Relaxed structures from a DFT study of Ru substituting for Al at the coincidence interface of RuAl(110) with Ta-terminated WC-type TaN(0001)

They can include metastable forms and reference structures, such as a clean host or a free molecule. Learned potentials proposed many of the starting structures, and made any amorphous part.

A slab (Al71N60Ru73Ta80), relaxed in r2SCAN with the first 64 atoms held:
284
Lattice="5.9655 8.4365 0 -11.931 8.4365 0 0 0 34.61" pbc="T T F"
N -7.121 5.087 13.635
N -4.138 9.305 13.635
N 0.288 2.91 13.717
N -2.124 4.574 13.695
N 0.577 5.854 13.723
N -4.454 6.329 13.667
N -9.497 6.762 13.686
N 3.271 7.128 13.717
N -1.829 7.568 13.686
N -6.803 8.029 13.68
N 0.858 8.792 13.695
N -9.223 9.69 13.701
N 3.56 10.072 13.723
N -1.472 10.547 13.667
N -6.514 10.981 13.686
N 1.154 11.786 13.686
N -3.82 12.247 13.68
N -8.938 12.615 13.714
N -6.24 13.908 13.701
N -5.955 16.833 13.714
Ta -5.48 4.962 15.148
Ta -7.744 6.663 15.117
Ta -5.074 7.925 15.134
Ta -2.498 9.18 15.148
Ta -4.761 10.881 15.117
Ta -2.091 12.143 15.134
Ta -0.699 1.495 15.214
Ta -3.192 3.158 15.166
Ta -0.463 4.375 15.161
Ta 2.284 5.713 15.214
Ta -2.798 6.119 15.161
Ta -0.21 7.376 15.166
Ta -10.173 8.265 15.16
Ta 2.52 8.593 15.161
Ta -7.499 9.578 15.185
Ta 0.185 10.337 15.161
Ta -9.926 11.238 15.174
Ta -7.19 12.484 15.16
Ta -4.517 13.796 15.185
Ta -6.944 15.456 15.174
Ru -2.602 7.623 17.318
Ru 0.381 11.841 17.318
Ru 0.407 3.446 17.375
Ru -8.766 7.546 17.354
Ru -5.931 7.513 17.41
Ru 3.39 7.664 17.375
Ru -2.948 11.731 17.41
Ru -5.783 11.764 17.354
Ru -8.652 11.877 17.371
Ru -5.669 16.095 17.371
Ru -2.416 3.528 17.461
Ru 0.566 7.746 17.461
Al -7.264 5.331 17.554
Al -4.137 5.532 17.618
Al -1.043 5.674 17.604
Al -4.282 9.549 17.554
Al -10.13 9.738 17.606
Al -1.155 9.75 17.618
Al 1.939 9.892 17.604
Al -7.148 13.956 17.606
Al -1.139 1.342 17.839
Al 1.844 5.56 17.839
Al -7.227 9.692 17.823
Al -4.244 13.91 17.823
Ta -0.691 1.522 6.522
Ta -3.074 3.207 6.514
Ta -0.391 4.473 6.52
Ta -5.459 4.899 6.502
Ta 2.292 5.741 6.522
Ta -2.775 6.161 6.507
Ta -7.848 6.593 6.502
Ta -0.091 7.425 6.514
Ta -5.162 7.855 6.5
Ta -10.237 8.279 6.515
Ta 2.591 8.691 6.52
Ta -2.476 9.117 6.502
Ta -7.552 9.546 6.509
Ta 0.208 10.379 6.507
Ta -4.865 10.811 6.502
Ta -9.939 11.228 6.52
Ta -2.179 12.074 6.5
Ta -7.254 12.497 6.515
Ta -4.569 13.764 6.509
Ta -6.956 15.446 6.52
N 0.303 2.928 7.991
N -2.081 4.614 7.983
N 0.602 5.879 7.989
N -4.464 6.308 7.97
N 3.286 7.146 7.991
N -1.781 7.57 7.975
N -6.851 8.002 7.971
N 0.902 8.832 7.983
N -4.166 9.265 7.968
N -9.24 9.685 7.984
N 3.585 10.097 7.989
N -1.481 10.527 7.97
N -6.555 10.953 7.977
N 1.202 11.788 7.976
N -3.868 12.22 7.971
N -8.943 12.634 7.989
N -1.183 13.483 7.968
N -6.258 13.903 7.984
N -3.572 15.171 7.977
N -5.961 16.852 7.989
Ta -0.691 1.524 9.401
Ta -3.075 3.209 9.39
Ta -0.392 4.474 9.397
Ta -5.456 4.905 9.374
Ta 2.292 5.742 9.401
Ta -2.774 6.166 9.381
Ta -7.841 6.6 9.374
Ta -0.092 7.428 9.39
Ta -5.157 7.863 9.372
Ta -10.232 8.282 9.391
Ta 2.591 8.692 9.397
Ta -2.473 9.124 9.374
Ta -7.545 9.551 9.384
Ta 0.209 10.384 9.381
Ta -4.859 10.818 9.374
Ta -9.936 11.23 9.397
Ta -2.174 12.081 9.372
Ta -7.249 12.5 9.391
Ta -4.562 13.769 9.384
Ta -6.953 15.448 9.397
N 0.299 2.922 10.847
N -2.086 4.61 10.834
N -7.142 5.055 10.811
N 0.6 5.873 10.843
N -4.462 6.313 10.817
N 3.282 7.14 10.847
N -1.784 7.57 10.825
N -6.844 8.014 10.819
N 0.896 8.828 10.835
N -4.16 9.273 10.811
N -9.232 9.688 10.838
N 3.583 10.091 10.844
N -1.479 10.532 10.817
N -6.551 10.957 10.827
N 1.199 11.788 10.825
N -3.861 12.232 10.819
N -8.943 12.635 10.845
N -6.249 13.906 10.838
N -3.568 15.175 10.827
N -5.96 16.853 10.845
Ta -7.831 6.614 12.25
Ta -4.848 10.832 12.25
Ta -0.7 1.511 12.303
Ta -3.09 3.194 12.278
Ta -0.406 4.463 12.286
Ta -5.453 4.913 12.256
Ta 2.282 5.729 12.303
Ta -2.781 6.159 12.267
Ta -0.107 7.413 12.278
Ta -5.145 7.876 12.25
Ta -10.227 8.287 12.277
Ta 2.577 8.681 12.286
Ta -2.47 9.131 12.256
Ta -7.533 9.563 12.28
Ta 0.201 10.377 12.267
Ta -9.938 11.224 12.286
Ta -2.162 12.094 12.25
Ta -7.244 12.506 12.277
Ta -4.55 13.781 12.28
Ta -6.955 15.442 12.286
Al -4.138 3.448 19.61
Ru -5.68 5.504 19.605
Ru -2.642 5.541 19.637
Al -4.177 7.593 19.599
Al -1.156 7.665 19.611
Ru -2.699 9.721 19.606
Ru 0.339 9.76 19.633
Al -1.193 11.811 19.598
Ru 0.361 1.298 19.728
Al -1.114 3.429 19.718
Al 1.816 3.439 19.681
Ru 3.344 5.518 19.732
Ru 0.318 5.552 19.704
Al -10.145 7.585 19.671
Al -7.214 7.595 19.695
Al 1.87 7.646 19.716
Al 4.799 7.658 19.684
Ru -8.697 9.727 19.714
Ru -5.661 9.684 19.664
Ru 3.301 9.773 19.701
Al -7.162 11.804 19.671
Al -4.231 11.815 19.696
Ru -5.716 13.947 19.717
Ru -2.68 13.901 19.664
Al -4.162 5.515 21.743
Ru -2.669 7.624 21.739
Al -1.184 9.735 21.74
Ru 0.313 11.846 21.736
Al -1.165 1.308 21.814
Ru -2.675 3.407 21.777
Ru 0.326 3.413 21.808
Al -7.144 5.5 21.772
Al -1.187 5.52 21.803
Al 1.817 5.527 21.818
Ru -8.65 7.606 21.787
Ru -5.655 7.609 21.758
Ru 0.308 7.629 21.771
Ru 3.305 7.647 21.808
Al -10.128 9.732 21.848
Al -7.152 9.716 21.792
Al -4.161 9.719 21.777
Al 1.79 9.741 21.792
Ru -8.635 11.84 21.796
Ru -5.668 11.827 21.789
Ru -2.674 11.828 21.758
Al -4.173 13.936 21.793
Ru -5.651 16.062 21.8
Al -7.148 13.954 21.858
Ru 0.294 1.298 23.947
Al -4.17 3.397 23.869
Al -1.182 3.405 23.897
Al 1.808 3.401 23.908
Ru -5.651 5.512 23.879
Ru -2.687 5.505 23.899
Ru 0.314 5.511 23.914
Ru 3.289 5.526 23.937
Al -10.131 7.624 23.902
Al -7.146 7.614 23.878
Al -4.159 7.622 23.861
Al -1.187 7.615 23.869
Al 1.8 7.632 23.89
Al 4.793 7.628 23.914
Ru -8.634 9.726 23.915
Ru -5.658 9.723 23.896
Ru -2.664 9.728 23.882
Ru 0.304 9.731 23.883
Ru 3.309 9.738 23.923
Al -7.148 11.843 23.902
Al -4.161 11.831 23.88
Al -1.175 11.839 23.859
Ru -2.671 13.94 23.892
Ru -5.642 13.952 23.93
Ru -2.681 3.411 26.002
Ru 0.304 3.401 26.017
Al -7.144 5.509 25.989
Al -4.192 5.538 25.995
Al -1.185 5.519 25.993
Al 1.796 5.511 26.026
Ru -8.638 7.611 25.985
Ru -5.66 7.627 25.975
Ru -2.675 7.623 25.971
Ru 0.311 7.62 25.977
Ru 3.295 7.624 26.015
Al -10.107 9.729 26.013
Al -7.141 9.732 26.008
Al -4.161 9.727 25.985
Al -1.183 9.724 25.99
Al 1.78 9.731 25.988
Ru -8.639 11.843 25.997
Ru -5.649 11.83 25.989
Ru -2.66 11.824 25.976
Ru 0.314 11.843 25.967
Al -7.139 13.94 26.016
Al -4.132 13.918 26.013
Ru -5.647 16.052 26.022
Ru -1.19 1.292 26.193
Ru 0.408 1.298 28.138
Al -4.211 3.422 28.079
Al -1.199 3.353 28.131
Al 1.846 3.439 28.098
Ru -5.672 5.517 28.092
Ru -2.676 5.486 28.067
Ru 0.28 5.479 28.09
Ru 3.315 5.542 28.095
Al -10.079 7.599 28.095
Al -7.143 7.631 28.069
Al -4.159 7.602 28.063
Al -1.192 7.612 28.058
Al 1.75 7.577 28.088
Al 4.796 7.663 28.138
Ru -8.621 9.736 28.102
Ru -5.635 9.727 28.092
Ru -2.682 9.725 28.083
Ru 0.3 9.72 28.083
Ru 3.187 9.721 28.129
Al -7.133 11.845 28.074
Al -1.175 11.824 28.063
Al -4.158 11.853 28.07
Ru -2.646 13.936 28.101
Ru -5.647 13.968 28.087

A slab (Al71N60Ru73Ta80, net moment 10.8 μB), relaxed in r2SCAN with the first 64 atoms held:
284
Lattice="5.9655 8.4365 0 -11.931 8.4365 0 0 0 34.61" pbc="T T F"
N -7.121 5.087 13.635
N -4.138 9.305 13.635
N 0.288 2.91 13.717
N -2.124 4.574 13.695
N 0.577 5.854 13.723
N -4.454 6.329 13.667
N -9.497 6.762 13.686
N 3.271 7.128 13.717
N -1.829 7.568 13.686
N -6.803 8.029 13.68
N 0.858 8.792 13.695
N -9.223 9.69 13.701
N 3.56 10.072 13.723
N -1.472 10.547 13.667
N -6.514 10.981 13.686
N 1.154 11.786 13.686
N -3.82 12.247 13.68
N -8.938 12.615 13.714
N -6.24 13.908 13.701
N -5.955 16.833 13.714
Ta -5.48 4.962 15.148
Ta -7.744 6.663 15.117
Ta -5.074 7.925 15.134
Ta -2.498 9.18 15.148
Ta -4.761 10.881 15.117
Ta -2.091 12.143 15.134
Ta -0.699 1.495 15.214
Ta -3.192 3.158 15.166
Ta -0.463 4.375 15.161
Ta 2.284 5.713 15.214
Ta -2.798 6.119 15.161
Ta -0.21 7.376 15.166
Ta -10.173 8.265 15.16
Ta 2.52 8.593 15.161
Ta -7.499 9.578 15.185
Ta 0.185 10.337 15.161
Ta -9.926 11.238 15.174
Ta -7.19 12.484 15.16
Ta -4.517 13.796 15.185
Ta -6.944 15.456 15.174
Ru -2.602 7.623 17.318
Ru 0.381 11.841 17.318
Ru 0.407 3.446 17.375
Ru -8.766 7.546 17.354
Ru -5.931 7.513 17.41
Ru 3.39 7.664 17.375
Ru -2.948 11.731 17.41
Ru -5.783 11.764 17.354
Ru -8.652 11.877 17.371
Ru -5.669 16.095 17.371
Ru -2.416 3.528 17.461
Ru 0.566 7.746 17.461
Al -7.264 5.331 17.554
Al -4.137 5.532 17.618
Al -1.043 5.674 17.604
Al -4.282 9.549 17.554
Al -10.13 9.738 17.606
Al -1.155 9.75 17.618
Al 1.939 9.892 17.604
Al -7.148 13.956 17.606
Al -1.139 1.342 17.839
Al 1.844 5.56 17.839
Al -7.227 9.692 17.823
Al -4.244 13.91 17.823
Ta -0.691 1.523 6.522
Ta -3.074 3.207 6.514
Ta -0.391 4.473 6.52
Ta -5.459 4.899 6.502
Ta 2.292 5.741 6.522
Ta -2.775 6.161 6.507
Ta -7.848 6.593 6.503
Ta -0.091 7.425 6.514
Ta -5.162 7.856 6.5
Ta -10.237 8.279 6.515
Ta 2.592 8.691 6.52
Ta -2.476 9.117 6.502
Ta -7.551 9.546 6.509
Ta 0.208 10.38 6.508
Ta -4.865 10.811 6.503
Ta -9.939 11.228 6.521
Ta -2.179 12.074 6.5
Ta -7.254 12.497 6.515
Ta -4.569 13.764 6.509
Ta -6.956 15.446 6.52
N 0.303 2.928 7.991
N -2.081 4.614 7.982
N 0.602 5.879 7.988
N -4.464 6.308 7.969
N 3.286 7.146 7.99
N -1.781 7.57 7.975
N -6.851 8.002 7.97
N 0.902 8.832 7.982
N -4.166 9.265 7.967
N -9.24 9.685 7.984
N 3.585 10.097 7.988
N -1.481 10.527 7.969
N -6.555 10.953 7.976
N 1.202 11.788 7.975
N -3.868 12.22 7.97
N -8.944 12.634 7.989
N -1.183 13.483 7.967
N -6.258 13.903 7.984
N -3.572 15.171 7.976
N -5.961 16.852 7.989
Ta -0.691 1.524 9.401
Ta -3.075 3.209 9.39
Ta -0.392 4.474 9.397
Ta -5.456 4.905 9.374
Ta 2.292 5.742 9.401
Ta -2.774 6.166 9.381
Ta -7.841 6.6 9.374
Ta -0.092 7.428 9.39
Ta -5.157 7.863 9.372
Ta -10.232 8.282 9.391
Ta 2.591 8.692 9.397
Ta -2.473 9.124 9.374
Ta -7.545 9.551 9.384
Ta 0.209 10.384 9.381
Ta -4.859 10.818 9.374
Ta -9.936 11.23 9.397
Ta -2.174 12.081 9.372
Ta -7.249 12.5 9.391
Ta -4.562 13.769 9.384
Ta -6.953 15.448 9.397
N 0.299 2.922 10.847
N -2.086 4.61 10.834
N -7.143 5.055 10.811
N 0.6 5.873 10.843
N -4.462 6.313 10.817
N 3.282 7.14 10.847
N -1.784 7.57 10.825
N -6.844 8.014 10.819
N 0.896 8.828 10.834
N -4.16 9.273 10.811
N -9.232 9.688 10.838
N 3.583 10.091 10.844
N -1.479 10.532 10.817
N -6.551 10.957 10.827
N 1.199 11.788 10.825
N -3.861 12.232 10.819
N -8.943 12.635 10.845
N -6.249 13.906 10.838
N -3.568 15.175 10.827
N -5.96 16.853 10.845
Ta -7.831 6.614 12.25
Ta -4.848 10.832 12.25
Ta -0.7 1.511 12.303
Ta -3.09 3.194 12.278
Ta -0.406 4.463 12.286
Ta -5.453 4.913 12.256
Ta 2.282 5.729 12.303
Ta -2.781 6.159 12.267
Ta -0.107 7.413 12.278
Ta -5.145 7.876 12.25
Ta -10.227 8.287 12.277
Ta 2.577 8.681 12.286
Ta -2.47 9.131 12.256
Ta -7.533 9.563 12.28
Ta 0.201 10.377 12.267
Ta -9.938 11.224 12.286
Ta -2.162 12.094 12.25
Ta -7.244 12.505 12.277
Ta -4.55 13.781 12.28
Ta -6.955 15.442 12.286
Al -4.138 3.45 19.61
Ru -5.681 5.505 19.605
Ru -2.641 5.544 19.636
Al -4.176 7.594 19.6
Al -1.151 7.669 19.606
Ru -2.697 9.724 19.605
Ru 0.342 9.763 19.636
Al -1.193 11.813 19.6
Ru 0.361 1.299 19.73
Al -1.113 3.43 19.716
Al 1.818 3.441 19.68
Ru 3.343 5.518 19.73
Ru 0.319 5.557 19.704
Al -10.143 7.585 19.671
Al -7.213 7.597 19.698
Al 1.869 7.648 19.717
Al 4.796 7.658 19.676
Ru -8.698 9.727 19.714
Ru -5.661 9.683 19.664
Ru 3.3 9.774 19.704
Al -7.161 11.803 19.672
Al -4.231 11.816 19.699
Ru -5.716 13.946 19.714
Ru -2.678 13.903 19.664
Al -4.164 5.521 21.74
Ru -2.66 7.628 21.732
Al -1.179 9.741 21.741
Ru 0.316 11.849 21.74
Al -1.169 1.313 21.816
Ru -2.673 3.418 21.773
Ru 0.327 3.422 21.804
Al -7.143 5.502 21.779
Al -1.182 5.525 21.8
Al 1.818 5.529 21.82
Ru -8.649 7.607 21.79
Ru -5.656 7.612 21.762
Ru 0.312 7.636 21.776
Ru 3.308 7.641 21.808
Al -7.153 9.717 21.797
Al -4.157 9.72 21.774
Al 1.797 9.745 21.804
Ru -8.638 11.835 21.796
Ru -5.667 11.823 21.789
Ru -2.672 11.832 21.761
Al -4.173 13.935 21.792
Ru -5.661 16.057 21.788
Al -10.132 9.73 21.851
Al -7.151 13.946 21.853
Al -4.134 7.627 23.841
Ru 0.305 1.306 23.926
Al -4.173 3.404 23.874
Al -1.181 3.413 23.892
Al 1.813 3.406 23.912
Ru -5.642 5.528 23.889
Ru -2.678 5.51 23.888
Ru 0.314 5.522 23.916
Ru 3.294 5.521 23.937
Al -10.154 7.619 23.882
Al -7.144 7.615 23.888
Al -1.193 7.62 23.881
Al 1.801 7.632 23.9
Al 4.799 7.627 23.918
Ru -8.636 9.712 23.926
Ru -5.65 9.71 23.901
Ru -2.657 9.736 23.881
Ru 0.298 9.732 23.898
Ru 3.296 9.739 23.916
Al -7.149 11.832 23.898
Al -4.162 11.833 23.881
Al -1.173 11.851 23.859
Ru -5.654 13.942 23.919
Ru -2.678 13.957 23.901
Al -1.168 1.294 26.029
Ru -2.674 3.397 25.987
Ru 0.308 3.42 26
Al -7.142 5.498 25.966
Al -4.158 5.495 25.981
Al -1.199 5.518 26.008
Al 1.803 5.523 26.033
Ru -8.628 7.623 26.036
Ru -5.655 7.616 26.021
Ru -2.706 7.617 25.989
Ru 0.298 7.622 25.989
Ru 3.301 7.631 26.002
Al -7.14 9.744 25.985
Al -4.15 9.737 25.974
Al -1.195 9.719 26.01
Al 1.795 9.725 26.013
Al -10.133 9.751 26.008
Ru -8.628 11.849 26.009
Ru -5.651 11.835 25.995
Ru -2.666 11.839 25.979
Ru 0.304 11.833 25.98
Al -4.166 13.942 25.995
Al -7.128 13.963 26.037
Ru -5.619 16.065 26.018
Ru 0.352 1.304 28.123
Al -4.165 3.361 28.071
Al -1.187 3.401 28.079
Al 1.797 3.447 28.088
Ru -5.665 5.498 28.073
Ru -2.716 5.502 28.102
Ru 0.284 5.525 28.108
Ru 3.307 5.529 28.122
Ru -7.136 7.625 28.084
Al -4.192 7.608 28.14
Al -1.212 7.62 28.075
Al 1.795 7.62 28.078
Al 4.81 7.624 28.093
Ru -8.617 9.747 28.093
Ru -5.654 9.728 28.079
Ru -2.719 9.718 28.101
Ru 0.293 9.715 28.103
Ru 3.305 9.72 28.108
Al -4.153 11.845 28.074
Al -1.191 11.811 28.068
Al -7.124 11.872 28.088
Ru -5.6 13.963 28.122
Ru -2.65 13.954 28.078
Al -10.088 7.636 28.16

A slab (Al71N60Ru73Ta80, net moment 10.6 μB), relaxed in r2SCAN with the first 64 atoms held:
284
Lattice="5.9655 8.4365 0 -11.931 8.4365 0 0 0 34.61" pbc="T T F"
N -7.121 5.087 13.635
N -4.138 9.305 13.635
N 0.288 2.91 13.717
N -2.124 4.574 13.695
N 0.577 5.854 13.723
N -4.454 6.329 13.667
N -9.497 6.762 13.686
N 3.271 7.128 13.717
N -1.829 7.568 13.686
N -6.803 8.029 13.68
N 0.858 8.792 13.695
N -9.223 9.69 13.701
N 3.56 10.072 13.723
N -1.472 10.547 13.667
N -6.514 10.981 13.686
N 1.154 11.786 13.686
N -3.82 12.247 13.68
N -8.938 12.615 13.714
N -6.24 13.908 13.701
N -5.955 16.833 13.714
Ta -5.48 4.962 15.148
Ta -7.744 6.663 15.117
Ta -5.074 7.925 15.134
Ta -2.498 9.18 15.148
Ta -4.761 10.881 15.117
Ta -2.091 12.143 15.134
Ta -0.699 1.495 15.214
Ta -3.192 3.158 15.166
Ta -0.463 4.375 15.161
Ta 2.284 5.713 15.214
Ta -2.798 6.119 15.161
Ta -0.21 7.376 15.166
Ta -10.173 8.265 15.16
Ta 2.52 8.593 15.161
Ta -7.499 9.578 15.185
Ta 0.185 10.337 15.161
Ta -9.926 11.238 15.174
Ta -7.19 12.484 15.16
Ta -4.517 13.796 15.185
Ta -6.944 15.456 15.174
Ru -2.602 7.623 17.318
Ru 0.381 11.841 17.318
Ru 0.407 3.446 17.375
Ru -8.766 7.546 17.354
Ru -5.931 7.513 17.41
Ru 3.39 7.664 17.375
Ru -2.948 11.731 17.41
Ru -5.783 11.764 17.354
Ru -8.652 11.877 17.371
Ru -5.669 16.095 17.371
Ru -2.416 3.528 17.461
Ru 0.566 7.746 17.461
Al -7.264 5.331 17.554
Al -4.137 5.532 17.618
Al -1.043 5.674 17.604
Al -4.282 9.549 17.554
Al -10.13 9.738 17.606
Al -1.155 9.75 17.618
Al 1.939 9.892 17.604
Al -7.148 13.956 17.606
Al -1.139 1.342 17.839
Al 1.844 5.56 17.839
Al -7.227 9.692 17.823
Al -4.244 13.91 17.823
Ta -0.691 1.523 6.522
Ta -3.074 3.207 6.514
Ta -0.391 4.473 6.52
Ta -5.459 4.899 6.502
Ta 2.292 5.741 6.522
Ta -2.775 6.161 6.508
Ta -7.848 6.593 6.503
Ta -0.091 7.425 6.514
Ta -5.162 7.856 6.5
Ta -10.237 8.279 6.515
Ta 2.592 8.691 6.52
Ta -2.476 9.118 6.502
Ta -7.551 9.546 6.509
Ta 0.208 10.38 6.508
Ta -4.865 10.811 6.503
Ta -9.938 11.228 6.521
Ta -2.179 12.074 6.5
Ta -7.254 12.497 6.515
Ta -4.569 13.764 6.509
Ta -6.956 15.446 6.521
N 0.303 2.928 7.99
N -2.081 4.614 7.982
N 0.602 5.879 7.988
N -4.464 6.308 7.969
N 3.286 7.146 7.99
N -1.781 7.57 7.975
N -6.851 8.002 7.97
N 0.902 8.832 7.982
N -4.166 9.265 7.967
N -9.24 9.685 7.984
N 3.585 10.097 7.988
N -1.481 10.527 7.969
N -6.555 10.953 7.976
N 1.202 11.788 7.975
N -3.868 12.22 7.97
N -8.943 12.634 7.989
N -1.183 13.483 7.967
N -6.258 13.903 7.984
N -3.572 15.171 7.976
N -5.961 16.852 7.989
Ta -0.691 1.524 9.401
Ta -3.075 3.209 9.39
Ta -0.392 4.474 9.397
Ta -5.456 4.905 9.374
Ta 2.292 5.742 9.401
Ta -2.774 6.166 9.381
Ta -7.841 6.6 9.374
Ta -0.092 7.428 9.39
Ta -5.157 7.863 9.372
Ta -10.232 8.282 9.391
Ta 2.591 8.692 9.397
Ta -2.473 9.124 9.374
Ta -7.545 9.551 9.384
Ta 0.209 10.384 9.381
Ta -4.859 10.818 9.374
Ta -9.936 11.23 9.397
Ta -2.174 12.081 9.372
Ta -7.249 12.5 9.391
Ta -4.562 13.769 9.384
Ta -6.953 15.448 9.397
N 0.299 2.922 10.847
N -2.086 4.61 10.834
N -7.143 5.055 10.811
N 0.6 5.873 10.843
N -4.462 6.313 10.817
N 3.282 7.14 10.847
N -1.784 7.57 10.825
N -6.844 8.014 10.819
N 0.896 8.828 10.834
N -4.16 9.273 10.811
N -9.232 9.688 10.838
N 3.583 10.091 10.844
N -1.479 10.532 10.817
N -6.551 10.957 10.827
N 1.199 11.788 10.825
N -3.861 12.232 10.819
N -8.943 12.635 10.845
N -6.249 13.906 10.838
N -3.568 15.175 10.827
N -5.96 16.853 10.845
Ta -7.831 6.614 12.25
Ta -4.848 10.832 12.25
Ta -0.7 1.511 12.303
Ta -3.09 3.194 12.278
Ta -0.406 4.463 12.286
Ta -5.453 4.913 12.256
Ta 2.282 5.729 12.303
Ta -2.781 6.159 12.267
Ta -0.107 7.413 12.278
Ta -5.145 7.876 12.25
Ta -10.227 8.287 12.277
Ta 2.577 8.681 12.286
Ta -2.47 9.131 12.256
Ta -7.533 9.563 12.28
Ta 0.201 10.377 12.267
Ta -9.938 11.224 12.286
Ta -2.163 12.094 12.25
Ta -7.244 12.506 12.277
Ta -4.55 13.781 12.28
Ta -6.955 15.442 12.286
Al -4.138 3.449 19.611
Ru -5.68 5.506 19.606
Ru -2.642 5.543 19.637
Al -4.177 7.594 19.6
Al -1.155 7.666 19.612
Ru -2.698 9.723 19.606
Ru 0.338 9.761 19.632
Al -1.193 11.813 19.6
Ru 0.361 1.299 19.727
Al -1.115 3.43 19.72
Al 1.817 3.44 19.682
Ru 3.344 5.52 19.731
Ru 0.318 5.553 19.704
Al -10.145 7.586 19.672
Al -7.214 7.597 19.697
Al 1.869 7.647 19.716
Al 4.8 7.659 19.685
Ru -8.696 9.727 19.712
Ru -5.661 9.685 19.665
Ru 3.301 9.774 19.701
Al -7.162 11.805 19.672
Al -4.231 11.816 19.698
Ru -5.716 13.948 19.717
Ru -2.679 13.902 19.664
Al -4.162 5.519 21.743
Ru -2.668 7.628 21.74
Al -1.182 9.739 21.743
Ru 0.313 11.85 21.739
Al -1.165 1.311 21.81
Ru -2.676 3.411 21.778
Ru 0.327 3.416 21.809
Al -7.144 5.503 21.773
Al -1.187 5.524 21.802
Al 1.817 5.53 21.817
Ru -8.65 7.607 21.789
Ru -5.655 7.613 21.76
Ru 0.308 7.633 21.773
Ru 3.305 7.649 21.809
Al -10.121 9.734 21.84
Al -7.154 9.718 21.794
Al -4.161 9.722 21.778
Al 1.784 9.745 21.785
Ru -8.634 11.843 21.797
Ru -5.668 11.829 21.79
Ru -2.673 11.831 21.76
Al -4.173 13.938 21.794
Ru -5.65 16.064 21.802
Al -7.148 13.956 21.857
Ru 0.303 1.302 23.932
Al -4.171 3.406 23.874
Al -1.182 3.416 23.898
Al 1.808 3.408 23.912
Ru -5.651 5.518 23.881
Ru -2.686 5.514 23.899
Ru 0.315 5.519 23.914
Ru 3.288 5.526 23.936
Al -10.129 7.624 23.907
Al -7.148 7.619 23.882
Al -4.159 7.628 23.864
Al -1.185 7.623 23.873
Al 1.8 7.634 23.895
Al 4.793 7.626 23.915
Ru -8.637 9.73 23.92
Ru -5.658 9.728 23.897
Ru -2.664 9.734 23.884
Ru 0.308 9.737 23.889
Ru 3.301 9.743 23.91
Al -7.149 11.844 23.906
Al -4.161 11.835 23.883
Al -1.173 11.843 23.864
Ru -2.671 13.943 23.894
Ru -5.643 13.951 23.929
Ru -2.681 3.425 26.005
Ru 0.307 3.417 26.019
Al -7.144 5.515 25.991
Al -4.191 5.543 25.995
Al -1.184 5.528 25.994
Al 1.796 5.518 26.026
Ru -8.637 7.617 25.993
Ru -5.659 7.632 25.98
Ru -2.675 7.629 25.976
Ru 0.311 7.628 25.985
Ru 3.293 7.622 26.018
Al -10.116 9.734 26.027
Al -7.142 9.737 26.01
Al -4.161 9.733 25.986
Al -1.181 9.73 25.992
Al 1.79 9.737 26.003
Ru -8.64 11.846 26.004
Ru -5.649 11.836 25.994
Ru -2.66 11.83 25.98
Ru 0.313 11.848 25.975
Al -7.141 13.943 26.017
Al -4.133 13.924 26.012
Ru -5.648 16.048 26.025
Ru -1.185 1.3 26.088
Ru 0.367 1.302 28.144
Al -4.2 3.414 28.083
Al -1.195 3.364 28.122
Al 1.833 3.427 28.103
Ru -5.667 5.52 28.096
Ru -2.674 5.496 28.076
Ru 0.283 5.492 28.098
Ru 3.31 5.54 28.105
Al -10.09 7.621 28.099
Al -7.14 7.634 28.075
Al -4.16 7.61 28.067
Al -1.191 7.62 28.062
Al 1.762 7.601 28.093
Al 4.789 7.666 28.131
Ru -8.617 9.74 28.11
Ru -5.635 9.733 28.096
Ru -2.682 9.733 28.087
Ru 0.295 9.728 28.091
Ru 3.224 9.73 28.136
Al -1.177 11.835 28.069
Al -7.134 11.851 28.078
Al -4.157 11.86 28.074
Ru -2.651 13.947 28.105
Ru -5.649 13.973 28.095
